Relaxed structures from a DFT study of an O vacancy in a stack of monoclinic HfO2(001) between Ti3AlC(001) electrodes

They can include metastable forms and reference structures, such as a clean host or a free molecule. Learned potentials proposed many of the starting structures, and made any amorphous part.

A periodic cell (Al24C16Hf60O119Ti56, net moment 3.4 μB), relaxed in HSE06:
275
Lattice="11.465 0 0 0.1213 11.555 0 -0.1703 -0.0264 27.0617" pbc="T T T"
Al 5.235 0.058 0.025
Ti 5.604 3.129 0.009
Al 8.376 8.829 0.027
Al 10.976 0.02 0.06
Ti 2.571 6.075 0.06
Al 8.262 3.107 0.22
Al 5.401 5.801 0.226
Al 2.517 8.809 0.192
Ti 1.048 1.582 1.836
Ti 6.849 10.225 1.813
Ti 3.878 1.578 1.86
Ti 1.083 4.424 1.883
Ti 9.701 7.314 1.936
C 2.433 0.124 1.981
C 8.183 0.111 2.031
Ti 6.726 1.523 2.006
Ti 9.64 1.544 2.042
Ti 3.894 4.409 2.037
Ti 6.881 7.378 1.984
C 5.403 8.772 2.01
C 11.141 8.777 2.047
Ti 9.688 10.198 1.981
Ti 4.021 10.254 2.009
C 5.35 3.002 2.079
C 11.081 2.994 2.054
Ti 9.71 4.483 2.118
C 2.51 5.884 2.108
C 8.254 5.892 2.091
Ti 1.042 7.279 2.057
Ti 3.974 7.313 2.132
Ti 1.111 10.235 2.079
Ti 6.799 4.46 2.227
Ti 8.091 0.021 4.094
Al 5.313 0.105 4.106
Al 11.047 0.132 4.086
Ti 2.512 0.225 4.07
Ti 5.239 2.902 4.146
Al 2.475 2.99 4.12
Al 8.232 2.977 4.147
Ti 11.204 3.054 4.139
Ti 11.049 8.691 4.127
Al 2.55 8.766 4.112
Al 8.267 8.772 4.121
Ti 5.514 8.861 4.101
Ti 2.415 5.764 4.168
Al 5.377 5.9 4.162
Al 11.11 5.88 4.171
Ti 8.321 5.988 4.21
Ti 1.111 10.22 6.037
Ti 9.649 1.528 6.137
Ti 3.968 7.328 6.147
C 2.449 0.108 6.157
C 8.186 0.099 6.171
C 5.365 2.981 6.21
C 11.074 2.996 6.225
Ti 6.81 4.426 6.16
C 5.409 8.774 6.173
C 11.13 8.765 6.225
Ti 9.691 10.184 6.164
Ti 4.042 10.269 6.189
Ti 6.706 1.473 6.255
Ti 1.078 1.6 6.267
Ti 3.89 4.399 6.254
Ti 9.711 4.486 6.283
C 2.517 5.887 6.263
Ti 1.038 7.279 6.275
Ti 6.862 7.358 6.297
Ti 6.858 10.206 6.346
Ti 3.896 1.547 6.37
C 8.235 5.891 6.355
Ti 9.673 7.341 6.433
Ti 1.075 4.429 6.459
Al 8.234 2.899 8.034
Al 2.543 8.882 8
Al 11.027 0.03 8.053
Al 5.362 5.832 8.127
Ti 5.353 8.593 8.241
Ti 2.251 -0.008 8.255
Al 5.293 0.074 8.333
Ti 8.272 0.163 8.267
Al 2.587 3.067 8.277
Ti 5.356 3.094 8.297
Al 11.073 5.865 8.258
Ti 11.306 8.959 8.335
Ti 11.086 2.752 8.355
Ti 2.609 6.15 8.408
Al 8.373 8.947 8.38
Ti 8.205 5.491 8.507
O 3.528 3.237 9.923
O 2.463 0.711 9.997
O 10.434 5.846 9.995
O 8.069 0.974 10.127
O 5.756 8.287 10.105
O 0.224 2.356 10.304
O 11.272 8.603 10.265
O 5.275 11.453 10.29
O 2.536 6.717 10.427
O 7.615 4.859 10.518
Hf 6.423 6.449 10.872
Hf 1.813 8.534 10.867
Hf 4.076 1.573 10.96
Hf 10.977 4.106 10.969
Hf 7.74 2.873 11.082
Hf 8.828 10.977 11.086
Hf 0.86 0.637 11.23
Hf 3.221 4.956 11.207
Hf 10.164 7.348 11.362
Hf 5.444 9.767 11.378
O 5.83 2.482 11.57
O 8.146 7.282 11.615
O 10.409 0.099 11.732
O 1.253 4.669 11.722
O 3.499 9.383 11.68
O 9.607 3.103 12.134
O 5.109 5.384 12.081
O 7.367 10.051 12.234
O 2.755 0.773 12.413
O 0.579 7.61 12.406
O 1.259 10.173 12.471
O 8.125 0.894 12.649
O 3.555 3.186 12.55
O 10.428 5.574 12.595
O 5.865 7.853 12.635
O 9.734 8.731 12.928
O 0.492 1.679 13.021
O 7.393 3.867 13.049
O 2.891 6.076 13.115
O 5.117 10.835 13.159
Hf 5.427 3.539 13.448
Hf 9.978 1.238 13.511
Hf 7.743 8.198 13.487
Hf 3.097 10.468 13.514
Hf 0.896 5.833 13.551
Hf 9.089 4.549 13.884
Hf 4.556 6.859 13.92
Hf 0.027 9.181 13.901
Hf 6.907 11.509 13.94
Hf 2.253 2.232 13.959
O 5.834 1.735 14.279
O 1.32 4.013 14.341
O 8.237 6.392 14.274
O 3.608 8.639 14.306
O 10.598 11.013 14.34
O 10.011 2.884 14.84
O 5.468 5.168 14.835
O 0.927 7.477 14.942
O 7.807 9.811 14.871
O 3.115 0.523 14.961
O 8.495 0.803 15.196
O 3.92 3.113 15.175
O 10.848 5.423 15.184
O 6.287 7.742 15.201
O 1.684 10.038 15.168
O 8.082 4.261 15.714
O 10.38 8.829 15.678
O 1.158 1.904 15.759
O 3.574 6.57 15.799
O 5.91 11.205 15.796
Hf 4.8 1.423 16.137
Hf 0.255 3.736 16.133
Hf 7.162 6.06 16.128
Hf 9.501 10.664 16.123
Hf 2.599 8.344 16.152
Hf 8.548 2.444 16.532
Hf 1.652 0.108 16.584
Hf 3.992 4.733 16.556
Hf 10.902 7.054 16.554
Hf 6.33 9.367 16.565
O 6.542 2.16 16.91
O 1.988 4.468 16.919
O 4.329 9.078 16.947
O 8.892 6.723 16.962
O 11.236 11.316 16.96
O 10.428 2.711 17.476
O 5.885 5.036 17.51
O 1.327 7.328 17.538
O 8.224 9.647 17.52
O 3.549 0.401 17.553
O 8.845 0.555 17.779
O 4.276 2.857 17.779
O 11.192 5.18 17.806
O 6.634 7.489 17.816
O 2.082 9.783 17.845
O 1.279 1.123 18.398
O 8.178 3.499 18.35
O 3.639 5.718 18.447
O 10.531 8.119 18.361
O 5.963 10.363 18.411
Hf 10.733 0.829 18.745
Hf 6.178 3.16 18.736
Hf 1.622 5.457 18.77
Hf 8.527 7.784 18.778
Hf 3.974 10.078 18.803
Hf 3.021 1.827 19.183
Hf 9.899 4.183 19.166
Hf 5.369 6.484 19.214
Hf 0.793 8.753 19.213
Hf 7.702 11.089 19.18
O 2.025 3.594 19.52
O 6.658 1.348 19.55
O 4.422 8.271 19.631
O 11.382 10.592 19.627
O 9.066 6.029 19.674
O 10.777 2.497 20.053
O 1.657 7.074 20.138
O 3.9 0.152 20.154
O 6.276 4.786 20.164
O 8.596 9.415 20.152
O 9.271 0.404 20.369
O 4.713 2.736 20.355
O 7.047 7.355 20.423
O 0.148 5.021 20.452
O 2.5 9.631 20.562
O 8.801 3.848 20.952
O 11.154 8.415 21.013
O 6.632 10.784 21.001
O 1.961 1.484 21.063
O 4.405 6.209 21.101
Hf 5.553 1.013 21.345
Hf 1.015 3.309 21.341
Hf 7.942 5.659 21.445
Hf 10.305 10.28 21.397
Hf 3.475 7.98 21.502
Hf 9.24 2.044 21.726
Hf 4.868 4.326 21.808
Hf 0.251 6.645 21.825
Hf 7.115 8.99 21.833
Hf 2.49 11.246 21.909
O 2.821 3.942 22.123
O 7.295 1.627 22.246
O 0.535 10.882 22.378
O 11.129 2.309 22.546
O 9.741 5.973 22.514
O 2.122 6.87 22.68
O 4.245 0.058 22.784
O 6.687 4.667 22.834
O 9.069 9.235 22.769
O 9.579 0.222 22.935
O 5.059 2.461 22.906
O 7.449 7.201 22.96
O 0.573 4.725 23.112
O 2.927 9.281 23.275
O 8.862 3.138 23.581
O 11.339 7.758 23.623
O 6.775 10.039 23.646
O 4.435 5.299 23.677
O 1.95 0.708 23.839
Hf 2.501 4.875 23.934
Hf -0.058 0.808 23.958
Hf 6.979 2.535 24.119
Hf 9.321 7.362 24.082
Hf 4.821 9.792 24.115
Hf 3.772 1.59 24.331
Hf 10.385 4.195 24.264
Hf 6.119 6.225 24.412
Hf 8.657 10.663 24.375
Hf 1.627 8.125 24.5
O 5.298 8.002 24.887
O 7.602 0.788 24.964
O 2.641 3.202 25.021
O 11.156 2.527 25.09
O 8.079 6.105 25.094
O 2.227 6.38 25.198
O 5.345 2.382 25.321
O 10.564 11.22 25.301
O 9.009 8.869 25.408
O 4.281 11.464 25.414
Al 10.84 5.791 26.933
Ti 5.147 8.518 26.936
Ti 2.498 11.442 26.95
Ti 7.878 0.374 27
Al 2.386 3.031 26.965
Ti 10.86 3.004 26.977
Ti 7.925 5.705 27.014
Ti 11.047 8.713 27.026

A periodic cell (Al24C16Hf60O119Ti56, net moment 1.8 μB), relaxed in HSE06:
275
Lattice="11.465 0 0 0.1213 11.555 0 -0.1703 -0.0264 27.0617" pbc="T T T"
Al 5.239 0.056 0.027
Ti 5.607 3.128 0.011
Al 8.38 8.83 0.031
Al 10.981 0.02 0.061
Ti 2.582 6.077 0.061
Al 8.267 3.108 0.216
Al 5.408 5.802 0.229
Al 2.528 8.809 0.192
Ti 1.053 1.584 1.836
Ti 6.853 10.226 1.82
Ti 3.883 1.581 1.862
Ti 1.088 4.426 1.877
Ti 9.709 7.313 1.933
C 2.438 0.126 1.984
C 8.188 0.111 2.037
Ti 6.733 1.526 2.004
Ti 9.646 1.546 2.04
Ti 3.9 4.41 2.037
Ti 6.886 7.378 1.996
C 5.409 8.773 2.017
C 11.147 8.778 2.049
Ti 9.694 10.199 1.983
Ti 4.025 10.255 2.016
C 5.356 3.005 2.084
C 11.087 2.996 2.051
Ti 9.717 4.484 2.106
C 2.516 5.885 2.108
C 8.261 5.891 2.087
Ti 1.048 7.28 2.054
Ti 3.979 7.314 2.14
Ti 1.116 10.236 2.079
Ti 6.806 4.462 2.226
Ti 8.094 0.028 4.098
Al 5.318 0.112 4.112
Al 11.051 0.135 4.089
Ti 2.519 0.229 4.072
Al 2.48 2.994 4.125
Al 8.239 2.982 4.148
Ti 11.204 3.057 4.138
Ti 11.055 8.688 4.127
Al 2.553 8.769 4.114
Al 8.275 8.771 4.129
Ti 5.517 8.869 4.108
Ti 5.247 2.906 4.152
Ti 2.42 5.769 4.169
Al 5.384 5.899 4.169
Al 11.115 5.878 4.17
Ti 8.338 5.977 4.206
Ti 1.117 10.224 6.039
Ti 9.649 1.533 6.139
Ti 3.968 7.336 6.148
C 2.453 0.114 6.161
C 8.189 0.102 6.175
C 5.371 2.985 6.222
C 11.076 3 6.227
Ti 6.819 4.429 6.165
C 5.414 8.778 6.181
C 11.137 8.772 6.225
Ti 9.692 10.185 6.169
Ti 4.046 10.276 6.191
Ti 6.71 1.478 6.262
Ti 1.079 1.602 6.263
Ti 3.9 4.405 6.267
Ti 9.71 4.486 6.296
C 2.52 5.89 6.266
Ti 1.047 7.287 6.273
Ti 6.872 7.362 6.295
Ti 3.901 1.553 6.378
C 8.242 5.895 6.351
Ti 9.688 7.339 6.428
Ti 6.861 10.211 6.354
Ti 1.075 4.436 6.452
Al 8.232 2.907 8.038
Al 2.546 8.886 8.004
Al 11.03 0.035 8.053
Al 5.376 5.843 8.119
Ti 5.35 8.599 8.248
Ti 2.252 -0.006 8.258
Al 5.296 0.079 8.339
Ti 8.277 0.163 8.273
Al 2.567 3.065 8.274
Ti 5.305 3.11 8.317
Al 11.087 5.876 8.257
Ti 11.31 8.966 8.336
Ti 11.082 2.758 8.357
Ti 2.631 6.15 8.409
Al 8.375 8.941 8.383
Ti 8.25 5.525 8.523
O 3.541 3.237 9.915
O 2.457 0.722 9.996
O 10.395 5.842 9.983
O 8.059 0.969 10.133
O 5.765 8.288 10.107
O 0.219 2.358 10.307
O 11.276 8.594 10.261
O 5.273 11.448 10.296
O 2.549 6.72 10.428
O 7.594 4.844 10.522
Hf 6.42 6.446 10.877
Hf 1.814 8.533 10.868
Hf 4.075 1.568 10.96
Hf 10.965 4.109 10.966
Hf 7.741 2.865 11.096
Hf 8.825 10.972 11.088
Hf 0.855 0.637 11.23
Hf 3.215 4.953 11.208
Hf 10.157 7.349 11.359
Hf 5.443 9.764 11.385
O 5.826 2.481 11.571
O 8.141 7.27 11.626
O 10.404 0.099 11.733
O 1.245 4.674 11.715
O 3.498 9.38 11.684
O 9.607 3.102 12.141
O 5.104 5.382 12.083
O 7.365 10.049 12.239
O 2.752 0.768 12.414
O 0.574 7.607 12.405
O 3.549 3.183 12.547
O 1.256 10.169 12.472
O 10.422 5.575 12.591
O 5.862 7.848 12.637
O 8.121 0.897 12.652
O 9.73 8.732 12.924
O 0.489 1.674 13.024
O 7.39 3.86 13.057
O 2.885 6.071 13.117
O 5.114 10.832 13.164
Hf 5.422 3.536 13.45
Hf 9.976 1.235 13.514
Hf 7.74 8.195 13.492
Hf 3.093 10.466 13.516
Hf 0.89 5.831 13.55
Hf 9.087 4.548 13.887
Hf 4.55 6.856 13.921
Hf 0.024 9.178 13.9
Hf 6.904 11.507 13.944
Hf 2.25 2.228 13.96
O 5.828 1.732 14.279
O 1.314 4.01 14.338
O 8.236 6.39 14.279
O 3.604 8.636 14.307
O 10.595 11.009 14.341
O 10.008 2.881 14.843
O 5.464 5.165 14.837
O 0.923 7.475 14.942
O 7.804 9.809 14.875
O 3.112 0.52 14.963
O 8.492 0.8 15.198
O 3.916 3.111 15.175
O 10.844 5.42 15.183
O 6.284 7.739 15.202
O 1.681 10.035 15.17
O 8.081 4.26 15.718
O 10.375 8.826 15.678
O 1.155 1.902 15.761
O 3.571 6.567 15.801
O 5.908 11.204 15.799
Hf 4.797 1.421 16.139
Hf 0.252 3.733 16.133
Hf 7.159 6.058 16.131
Hf 9.499 10.661 16.125
Hf 2.596 8.342 16.154
Hf 8.546 2.442 16.534
Hf 1.65 0.106 16.586
Hf 3.99 4.731 16.557
Hf 10.899 7.051 16.554
Hf 6.327 9.365 16.567
O 6.539 2.159 16.911
O 1.986 4.466 16.919
O 4.327 9.076 16.949
O 8.889 6.72 16.965
O 11.233 11.313 16.962
O 10.426 2.709 17.477
O 5.883 5.034 17.512
O 1.324 7.326 17.539
O 8.222 9.645 17.522
O 3.546 0.399 17.555
O 8.843 0.553 17.781
O 4.273 2.855 17.779
O 11.19 5.178 17.806
O 6.631 7.487 17.818
O 2.079 9.781 17.847
O 1.277 1.121 18.399
O 8.176 3.496 18.352
O 3.636 5.716 18.448
O 10.529 8.118 18.361
O 5.961 10.36 18.412
Hf 10.73 0.827 18.747
Hf 6.175 3.158 18.737
Hf 1.62 5.455 18.771
Hf 8.525 7.783 18.78
Hf 3.971 10.076 18.805
Hf 3.019 1.825 19.185
Hf 9.897 4.181 19.167
Hf 5.367 6.482 19.216
Hf 0.79 8.751 19.214
Hf 7.7 11.087 19.181
O 2.023 3.592 19.52
O 6.657 1.346 19.551
O 4.42 8.269 19.633
O 11.381 10.591 19.628
O 9.066 6.028 19.677
O 10.775 2.495 20.054
O 1.655 7.072 20.139
O 3.898 0.151 20.156
O 6.275 4.784 20.166
O 8.594 9.413 20.154
O 9.27 0.402 20.369
O 4.711 2.735 20.357
O 7.045 7.353 20.425
O 0.147 5.019 20.453
O 2.498 9.629 20.565
O 8.799 3.846 20.953
O 11.153 8.413 21.014
O 6.63 10.782 21.002
O 1.96 1.483 21.065
O 4.404 6.207 21.103
Hf 5.552 1.012 21.347
Hf 1.014 3.308 21.342
Hf 7.941 5.657 21.448
Hf 10.304 10.279 21.399
Hf 3.474 7.978 21.504
Hf 9.239 2.042 21.726
Hf 4.868 4.324 21.811
Hf 0.25 6.643 21.825
Hf 7.114 8.989 21.834
Hf 2.488 11.245 21.91
O 2.82 3.941 22.123
O 7.293 1.624 22.247
O 0.534 10.881 22.38
O 11.129 2.305 22.544
O 9.741 5.971 22.517
O 2.121 6.868 22.681
O 4.244 0.055 22.786
O 6.686 4.666 22.836
O 9.068 9.234 22.77
O 9.577 0.22 22.935
O 5.058 2.458 22.907
O 7.448 7.201 22.962
O 0.572 4.723 23.112
O 2.926 9.277 23.279
O 8.861 3.135 23.581
O 11.338 7.756 23.623
O 6.774 10.04 23.645
O 4.435 5.297 23.68
O 1.95 0.706 23.843
Hf 2.5 4.873 23.934
Hf -0.059 0.808 23.959
Hf 6.979 2.532 24.12
Hf 9.322 7.363 24.084
Hf 4.82 9.79 24.116
Hf 3.773 1.588 24.335
Hf 10.381 4.197 24.264
Hf 6.119 6.226 24.413
Hf 8.655 10.663 24.375
Hf 1.626 8.122 24.503
O 5.305 8.004 24.891
O 7.6 0.786 24.967
O 2.642 3.201 25.022
O 11.157 2.529 25.086
O 8.084 6.095 25.089
O 2.229 6.377 25.2
O 5.344 2.387 25.322
O 10.558 11.224 25.303
O 9.002 8.869 25.407
O 4.289 11.463 25.415
Al 10.847 5.793 26.927
Ti 5.159 8.516 26.944
Ti 7.883 0.371 27.003
Al 2.392 3.032 26.966
Ti 10.868 3.006 26.973
Ti 7.929 5.708 27.012
Ti 11.054 8.716 27.025
Ti 2.498 11.443 26.955
